Relaxed crystal structures

LiCu2VO4 (Pmn21), relaxed in r2SCAN:
{"group": "Pmn2_1", "cell": {"a": 6.215, "b": 5.457, "c": 5.244}, "sites": [["Cu", "4b", 0.2473, 0.3284, 0.99], ["Li", "2a", 0.5, 0.8332, 0.9756], ["V", "2a", 0, 0.8287, 0.9754], ["O", "4b", 0.2319, 0.6767, 0.8686], ["O", "2a", 0, 0.1253, 0.8518], ["O", "2a", 0.5, 0.1589, 0.8068]]}

Li3Cu3V2O8 (Pm), relaxed in r2SCAN:
{"group": "Pm", "cell": {"a": 5.1, "b": 6.302, "c": 5.487, "beta": 89.93}, "sites": [["Cu", "2c", 0.99, 0.2226, 0.331], ["Li", "2c", 0.4802, 0.253, 0.6645], ["Li", "1b", 0.986, 0.5, 0.8245], ["Cu", "1a", 0.4529, 0, 0.1873], ["V", "1a", 0.9826, 0, 0.8042], ["V", "1b", 0.4957, 0.5, 0.1557], ["O", "2c", 0.867, 0.2324, 0.6694], ["O", "2c", 0.382, 0.2798, 0.3174], ["O", "1a", 0.8566, 0, 0.1], ["O", "1b", 0.3784, 0.5, 0.8616], ["O", "1b", 0.8343, 0.5, 0.1598], ["O", "1a", 0.3208, 0, 0.8153]]}

Li3Cu3V2O8 (Pm), relaxed in r2SCAN:
{"group": "Pm", "cell": {"a": 5.202, "b": 6.263, "c": 5.377, "beta": 90.51}, "sites": [["Cu", "2c", 0.99, 0.2622, 0.331], ["Li", "2c", 0.4584, 0.2461, 0.6552], ["Cu", "1b", 0.9854, 0.5, 0.7674], ["Li", "1a", 0.467, 0, 0.1506], ["V", "1a", 0.9634, 0, 0.8222], ["V", "1b", 0.466, 0.5, 0.1515], ["O", "2c", 0.8345, 0.2229, 0.6696], ["O", "2c", 0.3663, 0.2699, 0.3053], ["O", "1a", 0.8523, 0, 0.1244], ["O", "1b", 0.3585, 0.5, 0.8452], ["O", "1b", 0.7966, 0.5, 0.147], ["O", "1a", 0.2954, 0, 0.8167]]}

LiCu2VO4 (Pc), relaxed in r2SCAN:
{"group": "Pn", "cell": {"a": 6.281, "b": 5.338, "c": 5.278, "beta": 89.53}, "sites": [["Cu", "2a", 0.248, 0.3266, 0.99], ["Li", "2a", 0.7305, 0.3313, 0.9627], ["Cu", "2a", 0.4681, 0.816, 0.9831], ["V", "2a", -0.0148, 0.8303, 0.9622], ["O", "2a", 0.2069, 0.6754, 0.8343], ["O", "2a", 0.752, 0.679, 0.8626], ["O", "2a", 0.9822, 0.1397, 0.8561], ["O", "2a", 0.4906, 0.1747, 0.7904]]}

Li3Cu3V2O8 (C2/c), relaxed in r2SCAN:
{"group": "C2/c", "cell": {"a": 9.784, "b": 4.546, "c": 18.195, "beta": 117.95}, "sites": [["Cu", "4a", 0, 0, 0], ["Cu", "8f", 0.2457, 0.4735, 0.0512], ["Li", "4e", 0, 0.0993, 0.25], ["Li", "8f", 0.2468, 0.0963, 0.1883], ["V", "8f", 0.0025, 0.5896, 0.1295], ["O", "8f", 0.1183, 0.8137, 0.105], ["O", "8f", 0.8824, 0.809, 0.1552], ["O", "8f", 0.8977, 0.3524, 0.0491], ["O", "8f", 0.1168, 0.3727, 0.213]]}

Li3Cu3V2O8 (P1), relaxed in r2SCAN:
{"group": "P1", "cell": {"a": 6.29, "b": 5.399, "c": 5.162, "alpha": 89.94, "beta": 89.53, "gamma": 90.6}, "sites": [["Cu", "1a", 0.258, 0.327, 0.998], ["Cu", "1a", 0.7476, 0.6632, 0.488], ["Cu", "1a", 0.4972, 0.8016, 0.9905], ["Li", "1a", 0.7571, 0.3293, 0.9793], ["Li", "1a", 0.25, 0.67, 0.4781], ["Li", "1a", 1.0058, 0.1686, 0.4787], ["V", "1a", 0.0049, 0.8354, 0.983], ["V", "1a", 0.5075, 0.1756, 0.4823], ["O", "1a", 0.2245, 0.6789, 0.8577], ["O", "1a", 0.7379, 0.3169, 0.3621], ["O", "1a", 0.7777, 0.677, 0.8757], ["O", "1a", 0.2792, 0.3266, 0.3792], ["O", "1a", 1.0019, 0.1351, 0.864], ["O", "1a", 0.4981, 0.87, 0.3741], ["O", "1a", 0.5121, 0.1721, 0.8165], ["O", "1a", 0.0072, 0.8335, 0.3183]]}
